Crystal record: Rb3Y2P3 (R-3m)

The formula and the starting structure were drawn at random, so another structure may well be more stable.

Structure relaxed by PBEsol in the program VASP. Also run on that structure: r2SCAN (Quantum ESPRESSO). Relaxed separately: the machine-learned potential PET-OMAD-S.

Computing times, on virtual CPUs of a shared server
Method | k-points | One run
PBEsol (VASP) | 5×5×5 | not given
r2SCAN (Quantum ESPRESSO) | 5×5×5 | 5.5 min on 4 CPUs
PET-OMAD-S | n/a | under 1 s on 1 CPU
One run is the wall time to compute the 8-atom cell from scratch, at fixed geometry with those k-points, plus any analysis of its bands, orbitals and charges, which differs between methods.

A machine-learned potential finds that this structure, once disturbed, distorts and gains at least 301 meV per atom. The density of states is a broadened average over interpolated bands, and can be 20% or more from the value at the Fermi level itself. The formation energy's elemental references include orthorhombic P.

data_Rb3Y2P3
_symmetry_space_group_name_H-M 'R-3m'
_symmetry_Int_Tables_number 166
_cell_length_a 8.806
_cell_length_b 8.806
_cell_length_c 14.869
_cell_angle_alpha 90
_cell_angle_beta 90
_cell_angle_gamma 120
loop_
_atom_site_label
_atom_site_fract_x
_atom_site_fract_y
_atom_site_fract_z
P1 0 0.5 0.5
Rb1 0 0.5 0
Y1 0 0 0.1234

Formation energy (eV/atom): PBEsol gives −0.424, PET-OMAD-S gives −0.443
Volume per atom (Å³): PBEsol gives 41.61, PET-OMAD-S gives 41.34
Bulk modulus (GPa): PET-OMAD-S gives 21
Density of states at E_F (states/eV per atom): PBEsol gives 0.52, r2SCAN gives 0.37

It has no band gap in PBEsol, and the states at the Fermi level are mainly Y d and P p. Local-orbital revPBE in the program SIESTA disagrees on the formation energy, giving −0.574 eV/atom.

At 0 K, PET-OMAD-S finds a vibration that is very soft or unstable.